Relaxed structures from a DFT study of interstitial H near the interface of h-BN on monolayer MoS2

They can include metastable forms and reference structures, such as a clean host or a free molecule. Learned potentials proposed many of the starting structures, and made any amorphous part.

A periodic cell (B126HMo26N126S52, net moment 1 μB), relaxed in r2SCAN+rVV10:
331
Lattice="11.4384 0 0 0 19.8119 0 0 0 16.3476" pbc="T T T"
S 1.62 0.009 1.534
S 9.978 0.774 1.524
S 6.892 1.538 1.525
S 3.814 2.297 1.529
S 0.738 3.059 1.528
S 9.095 3.825 1.53
S 6.015 4.584 1.53
S 2.934 5.341 1.525
S 11.291 6.105 1.53
S 8.216 6.868 1.534
S 5.138 7.628 1.524
S 2.052 8.391 1.52
S 10.411 9.155 1.528
S 7.339 9.917 1.527
S 4.259 10.682 1.521
S 1.173 11.447 1.524
S 9.534 12.206 1.528
S 6.457 12.967 1.529
S 3.376 13.733 1.535
S 0.296 14.492 1.535
S 8.653 15.248 1.53
S 5.571 16.012 1.537
S 2.497 16.774 1.543
S 10.858 17.533 1.532
S 7.772 18.295 1.526
S 4.691 19.06 1.535
Mo 8.215 0.266 3.077
Mo 5.135 1.029 3.084
Mo 2.056 1.79 3.086
Mo 10.415 2.551 3.082
Mo 7.335 3.313 3.084
Mo 4.255 4.075 3.084
Mo 1.176 4.837 3.084
Mo 9.535 5.599 3.09
Mo 6.454 6.361 3.086
Mo 3.375 7.123 3.077
Mo 0.296 7.886 3.081
Mo 8.655 8.648 3.087
Mo 5.575 9.409 3.078
Mo 2.495 10.171 3.074
Mo 10.854 10.934 3.082
Mo 7.775 11.695 3.084
Mo 4.696 12.457 3.083
Mo 1.615 13.219 3.087
Mo 9.974 13.981 3.087
Mo 6.895 14.742 3.088
Mo 3.816 15.505 3.097
Mo 0.735 16.267 3.094
Mo 9.094 17.029 3.083
Mo 6.015 17.792 3.088
Mo 2.936 18.554 3.095
Mo 11.294 19.315 3.084
S 1.612 0.016 4.644
S 9.972 0.773 4.635
S 6.897 1.534 4.636
S 3.816 2.299 4.64
S 0.736 3.059 4.639
S 9.095 3.817 4.641
S 6.013 4.582 4.641
S 2.936 5.348 4.637
S 11.299 6.108 4.641
S 8.213 6.87 4.645
S 5.13 7.634 4.636
S 2.058 8.395 4.632
S 10.418 9.158 4.639
S 7.332 9.919 4.638
S 4.253 10.676 4.633
S 1.177 11.436 4.636
S 9.535 12.202 4.639
S 6.456 12.962 4.64
S 3.376 13.72 4.645
S 0.293 14.485 4.646
S 8.655 15.252 4.641
S 5.581 16.014 4.647
S 10.849 17.541 4.642
S 7.778 18.303 4.637
S 4.7 19.066 4.645
S 2.494 16.776 4.653
N 8.302 0.148 7.909
N 5.85 0.619 7.943
B 11.026 1.091 7.94
N 0.949 1.562 7.947
B 8.575 1.563 7.937
B 6.124 2.034 7.95
N 9.936 2.035 7.947
B 3.672 2.505 7.946
N 2.583 3.449 7.942
B 2.037 7.223 7.948
N 3.4 7.694 7.93
B 3.673 9.109 7.921
B 1.22 9.581 7.934
N 5.035 9.581 7.934
N 2.583 10.053 7.909
N 0.131 10.525 7.943
B 5.306 10.997 7.938
B 2.855 11.469 7.934
N 6.668 11.468 7.945
B 0.405 11.94 7.948
N 4.217 11.941 7.943
B 9.392 12.412 7.943
B 6.94 12.884 7.949
N 8.302 13.355 7.938
B 8.575 14.771 7.945
B 7.757 17.129 7.943
N 9.12 17.6 7.927
B 9.392 19.015 7.92
B 6.94 19.487 7.933
N 10.754 19.487 7.935
B 4.489 0.146 7.973
B 2.038 0.618 7.969
N 3.399 1.09 7.96
N 7.486 2.507 7.962
B 1.22 2.978 7.953
N 5.035 2.978 7.953
B 10.208 3.451 7.99
N 0.131 3.922 7.983
B 7.758 3.922 8.009
B 5.308 4.393 7.977
N 9.119 4.394 8.035
B 2.855 4.865 7.95
N 6.669 4.864 8.022
B 0.403 5.337 7.995
N 4.218 5.336 7.961
N 1.765 5.808 7.961
B 6.941 6.279 8.036
N 10.752 6.28 8.037
B 4.49 6.751 7.963
N 5.852 7.222 8.001
B 11.024 7.695 8.008
N 0.947 8.166 7.957
B 8.574 8.166 8.037
B 6.124 8.637 7.981
N 9.935 8.638 8.02
N 7.485 9.109 8.006
B 10.208 10.052 7.974
B 7.757 10.524 7.968
N 9.119 10.996 7.96
N 1.767 12.413 7.958
N 10.754 12.884 7.95
B 4.489 13.357 7.985
B 2.039 13.828 8.006
N 5.851 13.828 7.977
N 3.4 14.299 8.032
B 11.027 14.299 7.974
N 0.95 14.77 8.02
B 6.122 15.243 7.99
N 9.937 15.242 7.956
N 7.484 15.714 7.956
B 1.223 16.186 8.039
N 5.034 16.186 8.034
B 10.21 16.657 7.96
N 0.133 17.128 8
B 5.305 17.6 8.006
B 2.855 18.071 8.04
N 6.667 18.072 7.954
B 0.405 18.543 7.981
N 4.216 18.544 8.019
N 1.766 19.015 8.006
B 9.391 5.808 8.055
N 8.302 6.751 8.069
B 3.672 15.715 8.056
N 2.583 16.657 8.071
B 8.301 0.148 11.213
N 4.49 0.153 11.225
N 2.037 0.625 11.228
B 5.852 0.622 11.222
B 3.399 1.095 11.231
N 11.024 1.091 11.226
B 0.947 1.566 11.232
N 8.573 1.563 11.221
N 6.123 2.037 11.231
B 9.935 2.035 11.23
N 3.672 2.509 11.242
B 7.485 2.507 11.234
N 1.22 2.98 11.244
B 5.034 2.979 11.241
N 10.207 3.45 11.249
B 2.582 3.451 11.244
B 0.13 3.922 11.25
N 2.854 4.866 11.245
B 4.216 5.337 11.244
B 1.765 5.809 11.242
N 4.488 6.751 11.237
N 2.037 7.223 11.228
B 5.85 7.222 11.247
B 3.399 7.694 11.222
B 0.948 8.166 11.231
N 6.123 8.637 11.241
N 3.671 9.109 11.209
N 1.22 9.581 11.219
B 5.033 9.579 11.221
B 2.582 10.052 11.211
N 10.208 10.052 11.246
B 0.131 10.524 11.231
N 7.757 10.523 11.247
N 5.306 10.994 11.22
B 9.118 10.995 11.245
N 2.854 11.467 11.216
B 6.668 11.466 11.234
N 0.403 11.939 11.233
B 4.217 11.936 11.218
B 1.765 12.411 11.232
N 9.39 12.409 11.242
N 6.94 12.88 11.237
B 10.751 12.881 11.235
N 4.491 13.35 11.224
B 8.301 13.353 11.237
N 2.037 13.827 11.248
B 5.852 13.824 11.229
B 3.403 14.293 11.234
N 11.02 14.295 11.23
B 0.942 14.767 11.235
N 8.573 14.768 11.232
N 6.126 15.239 11.23
B 9.933 15.241 11.225
N 3.683 15.702 11.234
B 7.485 15.712 11.227
N 1.204 16.18 11.23
B 5.037 16.182 11.236
N 10.202 16.657 11.215
B 0.124 17.128 11.225
N 7.754 17.129 11.222
N 5.304 17.601 11.247
B 9.115 17.601 11.213
N 2.857 18.089 11.231
B 6.666 18.073 11.228
N 0.403 18.544 11.238
B 4.217 18.551 11.233
B 1.765 19.022 11.231
N 9.39 19.016 11.211
N 6.939 19.488 11.217
B 10.752 19.488 11.224
N 7.757 3.922 11.255
N 5.305 4.394 11.252
B 9.118 4.393 11.259
B 6.667 4.865 11.258
N 0.403 5.337 11.256
N 9.391 5.808 11.274
N 6.939 6.28 11.267
B 10.752 6.28 11.261
B 8.301 6.751 11.27
N 11.025 7.695 11.254
N 8.574 8.166 11.268
B 9.935 8.638 11.255
B 7.484 9.108 11.251
B 2.581 16.657 11.398
H 2.582 16.657 12.823
N 0.671 0.152 14.546
B 8.299 0.15 14.456
B 5.85 0.622 14.519
N 9.66 0.622 14.457
N 7.21 1.093 14.472
B 9.932 2.037 14.498
B 7.482 2.508 14.507
N 11.293 2.509 14.536
N 8.843 2.98 14.509
N 6.393 3.451 14.546
B 1.763 5.812 14.545
N 3.125 6.284 14.524
N 0.674 6.755 14.53
B 5.847 7.227 14.531
B 3.397 7.698 14.482
B 0.947 8.169 14.495
N 4.758 8.17 14.481
N 2.308 8.641 14.451
B 7.481 9.113 14.548
N 11.296 9.112 14.51
B 5.03 9.584 14.479
B 2.58 10.055 14.453
N 6.391 10.056 14.518
B 0.129 10.526 14.512
N 3.941 10.527 14.452
N 1.49 10.998 14.476
B 6.664 11.47 14.544
B 4.213 11.941 14.503
B 1.762 12.412 14.526
N 5.574 12.414 14.535
N 3.124 12.883 14.533
N 8.845 16.189 14.529
B 9.115 17.605 14.492
B 6.667 18.076 14.513
N 10.476 18.077 14.506
N 8.027 18.547 14.458
N 5.578 19.02 14.534
B 10.748 19.492 14.5
B 3.397 1.094 14.581
B 0.944 1.567 14.557
N 4.76 1.565 14.558
N 2.307 2.037 14.588
B 5.031 2.98 14.564
B 2.58 3.453 14.585
B 0.128 3.924 14.561
N 3.942 3.924 14.583
N 1.49 4.396 14.576
B 9.116 4.395 14.551
B 6.665 4.867 14.561
N 10.477 4.867 14.563
B 4.214 5.34 14.556
N 8.026 5.339 14.569
N 5.575 5.812 14.554
B 10.751 6.283 14.559
B 8.299 6.754 14.571
N 9.661 7.226 14.567
N 7.209 7.698 14.554
B 9.934 8.641 14.551
N 8.844 9.584 14.562
B 9.116 10.998 14.568
N 10.478 11.469 14.555
N 8.026 11.942 14.578
B 10.75 12.884 14.572
N 0.673 13.355 14.571
B 8.299 13.357 14.582
B 5.848 13.829 14.568
N 9.661 13.829 14.586
B 3.397 14.296 14.595
N 7.21 14.301 14.576
B 0.944 14.77 14.605
N 4.758 14.773 14.59
N 2.306 15.236 14.643
B 9.933 15.245 14.565
B 7.484 15.717 14.552
N 11.295 15.717 14.582
B 5.035 16.188 14.601
B 2.58 16.66 14.589
N 6.396 16.661 14.552
B 0.125 17.134 14.576
N 3.95 17.134 14.641
N 1.484 17.609 14.629
B 4.218 18.549 14.595
B 1.76 19.022 14.595
N 3.125 19.49 14.594

A periodic cell (B126HMo26N126S52, charge +1), relaxed in r2SCAN+rVV10:
331
Lattice="11.4384 0 0 0 19.8119 0 0 0 16.3476" pbc="T T T"
S 8.445 0.394 1.52
S 5.365 1.151 1.525
S 2.291 1.913 1.527
S 10.649 2.678 1.529
S 7.568 3.437 1.531
S 4.488 4.195 1.532
S 1.408 4.959 1.534
S 9.768 5.721 1.535
S 6.69 6.48 1.536
S 3.609 7.242 1.536
S 0.528 8.004 1.536
S 8.889 8.764 1.535
S 5.811 9.526 1.535
S 2.729 10.287 1.534
S 11.088 11.045 1.532
S 8.008 11.806 1.53
S 4.928 12.57 1.53
S 1.851 13.329 1.528
S 10.208 14.086 1.522
S 7.122 14.852 1.52
S 4.046 15.619 1.524
S 0.975 16.382 1.519
S 9.327 17.147 1.499
S 6.239 17.914 1.518
S 3.169 18.675 1.522
S 0.096 19.441 1.519
Mo 3.608 0.638 3.08
Mo 0.53 1.402 3.08
Mo 8.888 2.164 3.081
Mo 5.808 2.923 3.085
Mo 2.729 3.686 3.087
Mo 11.088 4.449 3.088
Mo 8.009 5.21 3.09
Mo 4.93 5.971 3.091
Mo 1.849 6.734 3.092
Mo 10.208 7.497 3.092
Mo 7.131 8.258 3.092
Mo 4.05 9.02 3.092
Mo 0.969 9.781 3.091
Mo 9.329 10.543 3.089
Mo 6.25 11.305 3.088
Mo 3.169 12.066 3.087
Mo 0.089 12.826 3.083
Mo 8.447 13.588 3.078
Mo 5.366 14.352 3.079
Mo 2.288 15.112 3.078
Mo 10.647 15.874 3.065
Mo 7.565 16.639 3.064
Mo 4.485 17.401 3.075
Mo 1.409 18.163 3.074
Mo 9.768 18.927 3.064
Mo 6.686 19.689 3.075
S 8.449 0.381 4.628
S 5.368 1.142 4.636
S 2.288 1.905 4.639
S 10.648 2.668 4.639
S 7.569 3.428 4.641
S 4.489 4.189 4.644
S 1.408 4.954 4.646
S 9.768 5.717 4.646
S 6.691 6.478 4.647
S 3.61 7.241 4.648
S 0.527 8.005 4.648
S 8.89 8.767 4.648
S 5.812 9.53 4.647
S 2.729 10.293 4.646
S 11.087 11.054 4.644
S 8.009 11.816 4.641
S 4.93 12.579 4.641
S 1.848 13.338 4.639
S 10.207 14.101 4.631
S 7.127 14.865 4.629
S 4.046 15.624 4.633
S 0.965 16.383 4.627
S 9.326 17.147 4.616
S 6.247 17.908 4.626
S 3.167 18.67 4.633
S 0.087 19.432 4.628
B 2.291 0.192 7.94
N 3.653 0.663 7.922
B 6.377 1.607 7.95
B 3.926 2.079 7.941
N 5.288 2.551 7.95
N 9.373 10.569 7.931
B 9.646 11.983 7.941
N 11.007 12.456 7.949
N 3.654 13.87 7.948
B 3.926 15.285 7.949
B 3.108 17.644 7.947
N 4.471 18.115 7.941
B 4.743 19.531 7.934
N 6.105 0.19 7.952
B 11.279 0.663 7.977
N 1.202 1.134 7.951
B 8.828 1.135 7.978
N 10.189 1.605 7.973
N 7.739 2.078 7.959
B 1.475 2.551 7.955
N 2.837 3.023 7.962
B 10.462 3.022 7.957
N 0.386 3.494 7.963
B 8.011 3.494 7.958
B 5.56 3.967 7.985
N 9.373 3.965 7.953
B 3.11 4.438 8.007
N 6.921 4.438 7.98
B 0.659 4.909 7.989
N 4.471 4.909 8.027
N 2.021 5.38 8.028
B 9.646 5.381 7.963
B 7.194 5.853 7.996
N 11.008 5.852 7.98
N 8.556 6.324 7.973
N 6.104 6.796 8.039
B 11.281 7.267 7.99
N 1.204 7.738 8.03
B 8.828 7.739 7.968
B 6.376 8.21 8.021
N 10.191 8.21 7.962
N 7.738 8.682 7.978
B 1.476 9.152 8.014
N 5.287 9.153 8.039
N 2.837 9.624 8.037
B 10.463 9.624 7.951
N 0.387 10.096 7.969
B 8.011 10.096 7.954
B 5.559 10.567 7.994
B 3.109 11.038 7.995
N 6.921 11.04 7.961
B 0.659 11.511 7.959
N 4.47 11.511 7.984
N 2.02 11.983 7.967
B 7.194 12.455 7.954
B 4.743 12.926 7.957
N 8.556 12.928 7.955
B 2.292 13.398 7.956
N 6.105 13.399 7.957
B 11.279 13.871 7.973
N 1.202 14.343 7.97
B 8.829 14.342 7.988
B 6.378 14.813 7.971
N 10.19 14.815 8.007
N 7.74 15.286 8.005
B 1.474 15.758 7.976
N 5.288 15.757 7.962
N 2.836 16.229 7.956
B 10.463 16.229 8.023
N 0.385 16.701 8.013
B 8.011 16.7 8.018
B 5.56 17.172 7.965
N 9.373 17.173 8.049
N 6.922 17.643 8.002
B 0.657 18.116 7.994
N 2.018 18.588 7.958
B 9.645 18.588 8.025
B 7.194 19.059 7.987
N 11.006 19.059 8.013
N 8.556 19.53 8.011
B 4.743 6.324 8.054
B 2.293 6.795 8.051
N 3.654 7.267 8.079
B 3.926 8.681 8.057
B 9.373 17.172 11.118
B 6.102 0.194 11.241
N 11.279 0.662 11.24
B 1.204 1.136 11.249
N 8.828 1.133 11.24
B 10.19 1.608 11.242
B 7.737 2.08 11.249
B 8.555 12.922 11.245
N 11.279 13.87 11.243
B 1.204 14.34 11.245
N 8.828 14.341 11.226
N 6.377 14.814 11.243
B 10.19 14.807 11.209
B 7.737 15.28 11.209
N 1.475 15.758 11.243
B 5.287 15.756 11.243
B 2.838 16.229 11.248
N 10.461 16.23 11.189
B 0.391 16.701 11.209
N 8.013 16.701 11.189
N 5.561 17.173 11.241
B 6.917 17.647 11.207
N 0.659 18.116 11.225
B 4.471 18.118 11.246
B 2.023 18.59 11.241
N 9.645 18.586 11.187
N 7.194 19.059 11.224
B 11.012 19.063 11.207
B 8.553 19.536 11.207
N 2.292 0.191 11.253
B 3.654 0.665 11.253
N 6.377 1.606 11.253
N 3.925 2.077 11.259
N 1.474 2.549 11.259
B 5.287 2.551 11.256
B 2.836 3.023 11.258
N 10.461 3.02 11.258
B 0.385 3.494 11.258
N 8.01 3.492 11.26
N 5.559 3.964 11.261
B 9.372 3.965 11.259
N 3.108 4.435 11.261
B 6.92 4.437 11.26
N 0.656 4.907 11.262
B 4.469 4.908 11.26
B 2.018 5.38 11.261
N 9.644 5.378 11.263
N 7.193 5.85 11.262
B 11.006 5.851 11.261
N 4.742 6.322 11.262
B 8.554 6.322 11.262
N 2.29 6.794 11.262
B 6.103 6.794 11.261
B 3.652 7.266 11.261
N 11.278 7.265 11.263
B 1.201 7.737 11.262
N 8.827 7.737 11.263
N 6.376 8.209 11.263
B 10.188 8.208 11.262
N 3.925 8.681 11.263
B 7.737 8.68 11.262
N 1.473 9.153 11.264
B 5.286 9.152 11.262
B 2.835 9.623 11.263
N 10.461 9.624 11.264
B 0.384 10.094 11.262
N 8.01 10.096 11.263
N 5.559 10.568 11.264
B 9.372 10.565 11.26
N 3.108 11.04 11.265
B 6.92 11.037 11.26
N 0.657 11.511 11.263
B 4.47 11.51 11.262
B 2.019 11.982 11.261
N 9.645 11.983 11.257
N 7.193 12.455 11.257
B 11.007 12.452 11.252
N 4.743 12.927 11.263
N 2.292 13.399 11.261
B 6.104 13.396 11.252
B 3.654 13.869 11.258
N 3.927 15.286 11.258
N 3.11 17.644 11.253
N 4.743 19.531 11.252
H 9.364 17.165 13.164
N 9.367 17.169 14.204
N 3.653 7.264 14.444
B 11.28 0.677 14.549
B 8.825 1.149 14.549
B 5.558 3.966 14.53
B 3.109 4.438 14.509
N 6.919 4.437 14.54
B 0.658 4.91 14.534
N 4.47 4.907 14.49
N 2.02 5.378 14.493
B 7.192 5.853 14.526
N 11.007 5.851 14.545
B 4.742 6.323 14.467
B 2.292 6.793 14.472
N 6.103 6.794 14.484
B 11.28 7.265 14.535
N 1.202 7.735 14.494
B 6.375 8.208 14.502
B 3.925 8.677 14.466
N 7.736 8.681 14.545
B 1.475 9.147 14.51
N 5.286 9.151 14.484
N 2.835 9.62 14.488
B 5.557 10.562 14.528
B 3.107 11.031 14.529
N 4.467 11.506 14.54
B 8.823 14.33 14.526
N 10.19 14.809 14.515
N 7.731 15.281 14.514
B 10.505 16.183 14.457
N 0.383 16.695 14.504
B 7.946 16.676 14.461
N 6.913 17.638 14.512
B 0.659 18.116 14.512
B 9.652 18.648 14.452
B 7.183 19.062 14.518
N 11.001 19.061 14.502
N 8.552 19.532 14.504
B 2.288 0.192 14.57
N 6.103 0.185 14.555
N 3.649 0.658 14.585
N 1.199 1.134 14.568
B 6.373 1.608 14.562
N 10.187 1.607 14.556
B 3.923 2.079 14.567
N 7.735 2.078 14.564
N 5.286 2.547 14.56
B 1.475 2.554 14.562
N 2.836 3.02 14.55
B 10.461 3.028 14.569
N 0.385 3.493 14.559
B 8.008 3.499 14.564
N 9.371 3.965 14.573
B 9.644 5.383 14.562
N 8.554 6.323 14.552
B 8.827 7.737 14.556
N 10.189 8.208 14.563
B 10.462 9.62 14.572
N 0.385 10.092 14.555
B 8.009 10.093 14.567
N 9.371 10.567 14.59
N 6.919 11.039 14.56
B 0.659 11.502 14.568
N 2.018 11.977 14.56
B 9.645 11.977 14.581
B 7.189 12.448 14.567
N 11.006 12.45 14.581
B 4.737 12.917 14.569
N 8.554 12.928 14.563
B 2.291 13.387 14.573
N 6.1 13.394 14.571
N 3.65 13.865 14.581
B 11.286 13.854 14.56
N 1.2 14.337 14.563
B 6.36 14.801 14.559
B 3.919 15.276 14.579
B 1.481 15.744 14.553
N 5.282 15.752 14.567
N 2.832 16.224 14.57
B 5.54 17.165 14.559
B 3.101 17.639 14.568
N 4.462 18.111 14.574
N 2.009 18.583 14.551
B 4.736 19.528 14.573

A periodic cell (B126HMo26N126S52, charge +1), relaxed in r2SCAN+rVV10:
331
Lattice="11.4384 0 0 0 19.8119 0 0 0 16.3476" pbc="T T T"
S 0.097 0.147 1.529
S 8.454 0.907 1.531
S 5.374 1.664 1.532
S 2.294 2.428 1.534
S 10.654 3.19 1.534
S 7.576 3.95 1.534
S 4.495 4.712 1.536
S 1.414 5.474 1.535
S 9.775 6.234 1.534
S 6.697 6.996 1.534
S 3.616 7.758 1.534
S 0.535 8.516 1.532
S 8.894 9.276 1.529
S 5.814 10.04 1.53
S 2.737 10.8 1.528
S 11.094 11.556 1.521
S 8.008 12.322 1.521
S 4.932 13.09 1.524
S 1.861 13.852 1.519
S 10.212 14.617 1.499
S 7.125 15.384 1.518
S 4.055 16.145 1.522
S 0.982 16.91 1.519
S 9.331 17.676 1.52
S 6.251 18.433 1.525
S 3.176 19.194 1.527
Mo 6.694 0.393 3.085
Mo 3.615 1.155 3.087
Mo 0.535 1.919 3.088
Mo 8.895 2.68 3.089
Mo 5.816 3.441 3.09
Mo 2.735 4.204 3.091
Mo 11.094 4.967 3.091
Mo 8.016 5.728 3.091
Mo 4.937 6.49 3.091
Mo 1.855 7.252 3.09
Mo 10.214 8.012 3.088
Mo 7.136 8.774 3.087
Mo 4.055 9.536 3.087
Mo 0.975 10.296 3.082
Mo 9.333 11.058 3.078
Mo 6.252 11.822 3.08
Mo 3.174 12.583 3.078
Mo 0.094 13.344 3.065
Mo 8.45 14.109 3.065
Mo 5.371 14.871 3.076
Mo 2.295 15.633 3.074
Mo 10.654 16.397 3.065
Mo 7.572 17.159 3.075
Mo 4.494 17.92 3.081
Mo 1.416 18.683 3.08
Mo 9.775 19.446 3.081
S 0.096 0.138 4.639
S 8.456 0.899 4.641
S 5.375 1.659 4.644
S 2.294 2.423 4.645
S 10.654 3.187 4.646
S 7.577 3.948 4.646
S 4.496 4.711 4.647
S 1.413 5.475 4.647
S 9.775 6.237 4.646
S 6.699 7 4.646
S 3.616 7.762 4.646
S 0.534 8.524 4.643
S 8.896 9.286 4.641
S 5.816 10.048 4.64
S 2.734 10.808 4.638
S 11.093 11.571 4.63
S 8.013 12.335 4.629
S 4.932 13.094 4.634
S 1.851 13.853 4.627
S 10.212 14.617 4.616
S 7.133 15.378 4.627
S 4.052 16.14 4.633
S 0.973 16.902 4.628
S 9.336 17.663 4.629
S 6.254 18.424 4.636
S 3.174 19.186 4.639
B 8.823 7.578 7.948
N 10.186 8.05 7.93
B 10.458 9.465 7.941
N 0.382 9.938 7.949
N 4.467 11.352 7.948
B 4.739 12.767 7.95
B 3.921 15.126 7.945
N 5.284 15.597 7.946
B 5.556 17.013 7.938
B 3.104 17.485 7.935
N 4.466 17.956 7.921
N 2.014 18.428 7.945
B 4.739 19.373 7.941
B 2.288 0.033 7.954
N 6.101 0.032 7.951
N 3.65 0.504 7.962
B 11.275 0.504 7.957
N 1.199 0.975 7.964
B 8.824 0.976 7.957
B 6.373 1.448 7.983
N 10.186 1.447 7.952
B 3.922 1.92 8.009
N 7.734 1.919 7.976
B 1.472 2.391 7.993
N 5.284 2.391 8.026
N 2.834 2.862 8.033
B 10.459 2.863 7.963
N 0.383 3.334 7.985
B 8.006 3.335 7.989
B 5.556 3.806 8.05
N 9.368 3.805 7.968
N 6.917 4.277 8.03
B 0.655 4.748 7.995
N 2.016 5.22 8.038
B 9.641 5.22 7.964
B 7.189 5.692 8.012
N 11.004 5.691 7.964
N 8.551 6.164 7.969
B 2.289 6.634 8.019
N 6.1 6.635 8.031
N 3.65 7.106 8.039
B 11.276 7.106 7.953
N 1.199 7.578 7.974
B 6.372 8.049 7.988
B 3.922 8.52 7.995
N 7.734 8.522 7.954
B 1.471 8.992 7.961
N 5.283 8.993 7.981
N 2.833 9.465 7.968
B 8.007 9.937 7.953
B 5.556 10.408 7.957
N 9.369 10.41 7.955
B 3.104 10.88 7.954
N 6.918 10.881 7.959
B 0.654 11.352 7.971
N 2.015 11.825 7.966
B 9.641 11.824 7.99
B 7.19 12.295 7.976
N 11.003 12.297 8.005
N 8.552 12.768 8.011
B 2.287 13.239 7.97
N 6.101 13.239 7.968
N 3.649 13.711 7.952
B 11.275 13.711 8.02
N 1.197 14.183 8.005
B 8.824 14.182 8.024
B 6.373 14.654 7.973
N 10.185 14.655 8.05
N 7.735 15.125 8.012
B 1.47 15.598 7.986
N 2.831 16.069 7.95
B 10.458 16.07 8.024
N 0.38 16.541 8.007
B 8.007 16.541 7.995
N 9.368 17.012 8.014
N 6.918 17.484 7.96
B 0.653 17.957 7.971
B 9.64 18.428 7.979
B 7.19 18.9 7.953
N 11.002 18.899 7.97
N 8.552 19.371 7.961
B 3.106 4.277 8.055
N 4.467 4.749 8.079
B 4.739 6.163 8.055
B 10.188 14.655 11.119
B 9.37 10.404 11.244
N 0.655 11.352 11.243
B 2.019 11.822 11.245
N 9.643 11.824 11.227
N 7.192 12.296 11.243
B 11.005 12.289 11.21
B 8.552 12.762 11.209
N 2.29 13.24 11.243
B 6.102 13.239 11.243
B 3.653 13.711 11.249
N 11.276 13.712 11.19
B 1.206 14.183 11.209
N 8.828 14.183 11.189
N 6.376 14.655 11.241
B 7.732 15.129 11.208
N 1.473 15.598 11.226
B 5.285 15.6 11.247
B 2.838 16.072 11.242
N 10.46 16.068 11.188
B 0.388 16.545 11.208
N 8.009 16.541 11.225
B 9.367 17.018 11.207
B 6.917 17.488 11.241
N 0.656 17.956 11.241
B 2.019 18.43 11.249
N 9.643 18.427 11.24
B 11.005 18.902 11.242
B 8.552 19.374 11.249
N 2.289 0.031 11.259
B 6.101 0.033 11.256
B 3.651 0.504 11.258
N 11.276 0.502 11.257
B 1.2 0.976 11.258
N 8.825 0.974 11.259
N 6.374 1.446 11.26
B 10.187 1.447 11.258
N 3.923 1.917 11.261
B 7.735 1.919 11.259
N 1.471 2.389 11.262
B 5.284 2.39 11.259
B 2.833 2.862 11.26
N 10.459 2.86 11.262
B 0.382 3.333 11.261
N 8.008 3.332 11.261
N 5.557 3.804 11.261
B 9.369 3.804 11.26
N 3.105 4.276 11.261
B 6.918 4.276 11.259
N 0.654 4.747 11.262
B 4.467 4.748 11.26
B 2.016 5.219 11.261
N 9.642 5.219 11.262
N 7.191 5.691 11.261
B 11.003 5.69 11.261
N 4.74 6.163 11.262
B 8.552 6.162 11.26
N 2.288 6.635 11.263
B 6.101 6.634 11.26
B 3.65 7.106 11.261
N 11.276 7.106 11.262
B 1.199 7.577 11.261
N 8.825 7.578 11.261
B 10.187 8.047 11.259
N 6.374 8.05 11.262
N 3.923 8.522 11.264
B 7.735 8.519 11.259
N 1.472 8.994 11.262
B 5.285 8.992 11.261
B 2.834 9.464 11.261
N 10.46 9.465 11.256
B 0.383 9.934 11.252
N 8.009 9.937 11.256
N 5.558 10.409 11.262
N 3.107 10.881 11.261
B 6.919 10.878 11.252
B 4.469 11.351 11.258
N 4.741 12.768 11.258
N 3.924 15.127 11.253
N 5.558 17.013 11.253
N 3.107 17.485 11.254
B 4.469 17.959 11.254
N 7.191 18.9 11.253
N 4.74 19.371 11.259
H 10.191 14.65 13.165
N 10.187 14.652 14.204
N 4.471 4.747 14.443
B 6.376 1.45 14.531
B 3.927 1.921 14.507
N 7.737 1.92 14.543
B 1.477 2.394 14.528
N 5.288 2.39 14.491
N 2.838 2.861 14.487
N 0.386 3.334 14.539
B 8.01 3.337 14.53
B 5.56 3.806 14.469
B 3.11 4.277 14.466
N 6.921 4.278 14.49
B 0.659 4.749 14.527
N 2.02 5.218 14.485
B 7.193 5.691 14.508
B 4.743 6.161 14.466
B 2.293 6.631 14.503
N 6.104 6.634 14.489
N 3.653 7.104 14.484
N 1.203 7.575 14.548
B 6.375 8.046 14.531
B 3.925 8.514 14.528
N 5.285 8.99 14.541
B 9.642 11.813 14.524
N 11.008 12.292 14.517
N 8.55 12.765 14.508
B 11.324 13.667 14.462
N 1.201 14.178 14.514
B 8.764 14.159 14.454
N 7.731 15.122 14.503
B 1.477 15.599 14.523
B 10.47 16.132 14.455
N 0.381 16.544 14.511
B 8.001 16.545 14.512
N 9.37 17.015 14.502
N 6.921 17.48 14.549
B 9.643 18.445 14.549
B 2.293 0.038 14.564
N 6.104 0.03 14.559
N 3.654 0.504 14.55
B 11.28 0.512 14.569
N 1.203 0.976 14.557
B 8.826 0.982 14.565
N 10.189 1.448 14.572
B 10.463 2.866 14.56
N 9.372 3.806 14.554
B 9.645 5.221 14.557
N 11.007 5.691 14.558
N 8.554 6.164 14.551
B 11.28 7.104 14.567
B 8.827 7.576 14.57
N 10.189 8.05 14.589
N 7.737 8.522 14.564
B 1.477 8.985 14.564
N 2.836 9.461 14.558
B 10.463 9.46 14.579
N 0.386 9.934 14.579
B 8.007 9.932 14.567
B 5.555 10.4 14.569
N 9.372 10.412 14.562
B 3.11 10.87 14.575
N 6.918 10.877 14.568
B 0.665 11.337 14.562
N 4.468 11.348 14.581
N 2.018 11.82 14.568
B 7.178 12.284 14.553
B 4.738 12.759 14.579
B 2.299 13.227 14.561
N 6.1 13.236 14.561
N 3.65 13.707 14.575
B 6.359 14.648 14.552
B 3.92 15.122 14.572
N 5.281 15.594 14.571
N 2.828 16.067 14.56
B 5.554 17.012 14.57
B 3.106 17.487 14.576
B 0.66 17.972 14.555
N 4.468 17.954 14.586
N 2.018 18.43 14.575
B 7.191 18.903 14.559
N 11.005 18.902 14.559
B 4.741 19.374 14.567
N 8.553 19.373 14.562
